Relaxed structures: I4/mmm Sr2TiO4(001) on P4/nmm LaOF(100)

3 cells of Sr2TiO4(001) on 2 of LaOF(100), with [010] along [010]; the film is strained by +4.6% and −0.4% in the plane and −1.1% along its normal. The learned potential PET-MAD placed the film on the substrate, for up to three pairs of terminations. DFT then relaxed up to 6 Å on each side of the interface, with the rest of the substrate held and the rest of the film rigid, and the same atoms of each slab alone.

The interface (18 F, 18 La, 54 O, 18 Sr and 9 Ti atoms), relaxed in r2SCAN+rVV10:
117
Lattice="4.0587 0 0 0 11.5943 0 0 0 48" pbc="T T F"
O 0.004 0.122 6.573
F 0.006 2.889 6.645
O 0.004 5.92 6.573
F 0.006 8.686 6.645
La 2.029 1.296 6.662
La 2.029 7.093 6.662
La 4.058 4.572 8.502
La 4.058 10.369 8.502
O 2.028 0.053 8.57
F 2.03 2.913 8.592
O 2.028 5.85 8.57
F 2.03 8.71 8.592
F 0 2.899 10.625
O 0 5.788 10.619
F 0 8.696 10.625
O 0 11.585 10.619
La 2.028 1.248 10.658
La 2.028 7.045 10.658
O 2.029 0 12.661
F 2.029 2.899 12.661
La 0 4.543 12.661
O 2.029 5.797 12.661
F 2.029 8.696 12.661
La 0 10.34 12.661
O 0 0 14.69
La 2.029 1.254 14.69
F 0 2.899 14.69
O 0 5.797 14.69
La 2.029 7.052 14.69
F 0 8.696 14.69
O 2.029 0 16.72
F 2.029 2.899 16.72
La 0 4.543 16.72
O 2.029 5.797 16.72
F 2.029 8.696 16.72
La 0 10.34 16.72
La 2.03 1.224 18.741
F 0.001 2.893 18.743
O 0.001 5.825 18.732
La 2.03 7.086 18.729
F 0.001 8.711 18.779
O 0 11.573 18.777
F 2.031 2.932 20.721
O 2.031 5.79 20.741
O 2.03 0.003 20.798
La 0.002 4.562 20.759
F 2.031 8.702 20.822
La 0.001 10.377 20.93
La 2.029 1.444 22.688
La 2.029 6.988 22.724
F 0.002 3.029 22.797
O 0.002 5.781 22.811
O 0.001 0.221 22.86
F 0.003 8.613 22.904
O 2.074 2.013 25.008
Sr 4.005 4.402 24.989
O 2.066 6.381 25.044
Sr 4.03 0.208 25.333
O 2.069 9.952 25.27
Sr 4.035 8.23 25.387
O 2.074 4.223 26.777
O 0.062 2.296 26.971
Ti 1.936 2.312 26.962
O 0.053 6.152 27.012
Ti 1.948 6.164 27.052
O 2.054 0.356 27.153
O 2.054 8.062 27.188
O 0.041 10.014 27.179
Ti 1.98 10.038 27.15
Sr 4.011 4.197 28.797
Sr 4.019 0.404 28.854
O 2.068 2.395 28.948
Sr 4.022 8.09 28.879
O 2.066 6.003 28.976
O 2.092 9.994 29.108
O 4.054 0.351 31.293
O 4.054 4.216 31.293
O 4.054 8.081 31.293
Sr 2.025 2.283 31.465
Sr 2.025 6.148 31.465
Sr 2.025 10.012 31.465
O 2.025 0.351 33.263
Ti 4.054 0.351 33.263
O 4.054 2.283 33.262
O 2.025 4.215 33.263
Ti 4.054 4.216 33.263
O 4.054 6.148 33.262
O 2.025 8.08 33.263
Ti 4.054 8.081 33.263
O 4.054 10.013 33.262
Sr 2.025 2.283 35.06
Sr 2.025 6.148 35.06
Sr 2.025 10.013 35.06
O 4.054 0.351 35.232
O 4.054 4.216 35.232
O 4.054 8.081 35.232
O 1.943 2.287 37.515
O 1.943 6.152 37.515
O 1.943 10.017 37.515
Sr 0.049 0.352 37.678
Sr 0.049 4.216 37.678
Sr 0.049 8.081 37.678
O 1.987 0.354 39.478
Ti 2.105 2.284 39.498
O 3.989 2.285 39.493
O 1.987 4.219 39.478
Ti 2.105 6.148 39.498
O 3.989 6.15 39.493
O 1.987 8.084 39.478
Ti 2.105 10.013 39.498
O 3.989 10.015 39.493
Sr 0.121 0.354 41.242
Sr 0.121 4.219 41.242
Sr 0.121 8.084 41.242
O 1.893 2.286 41.412
O 1.893 6.151 41.412
O 1.893 10.015 41.412

The strained slab of I4/mmm Sr2TiO4(001) alone (36 O, 18 Sr and 9 Ti atoms), relaxed in r2SCAN+rVV10:
63
Lattice="4.0587 0 0 0 11.5943 0 0 0 30.24" pbc="T T F"
O 2.137 2.289 6.975
O 2.137 6.154 6.975
O 2.137 10.019 6.975
Sr 3.941 0.357 7.153
Sr 3.941 4.222 7.153
Sr 3.941 8.086 7.153
O 2.059 0.357 8.908
O 0.054 2.289 8.895
Ti 1.947 2.289 8.89
O 2.059 4.222 8.907
O 0.054 6.154 8.894
Ti 1.947 6.154 8.89
O 2.059 8.086 8.907
O 0.054 10.019 8.895
Ti 1.948 10.019 8.89
Sr 4.007 0.357 10.716
Sr 4.008 4.221 10.716
Sr 4.007 8.086 10.716
O 2.096 2.289 10.875
O 2.096 6.154 10.875
O 2.096 10.019 10.875
O 0 0.356 13.151
O 0 4.221 13.151
O 0 8.085 13.151
Sr 2.029 2.288 13.323
Sr 2.029 6.152 13.323
Sr 2.029 10.017 13.323
Ti 0 0.356 15.121
O 2.029 0.355 15.121
O 4.058 2.288 15.12
Ti 0 4.22 15.121
O 2.029 4.22 15.121
O 4.058 6.153 15.12
Ti 0 8.085 15.121
O 2.029 8.085 15.121
O 4.058 10.017 15.12
Sr 2.029 2.288 16.918
Sr 2.029 6.152 16.918
Sr 2.029 10.017 16.918
O 0 0.356 17.09
O 0 4.221 17.09
O 0 8.085 17.09
O 1.948 2.292 19.373
O 1.948 6.157 19.373
O 1.948 10.021 19.373
Sr 0.054 0.356 19.536
Sr 0.054 4.221 19.536
Sr 0.054 8.086 19.536
O 1.991 0.359 21.336
O 1.991 4.223 21.336
O 1.991 8.088 21.336
Ti 2.11 2.288 21.356
O 3.993 2.29 21.351
Ti 2.11 6.153 21.356
O 3.993 6.154 21.351
Ti 2.11 10.018 21.356
O 3.993 10.019 21.351
Sr 0.125 0.359 23.1
Sr 0.125 4.224 23.1
Sr 0.125 8.088 23.1
O 1.897 2.291 23.27
O 1.897 6.155 23.27
O 1.897 10.02 23.27
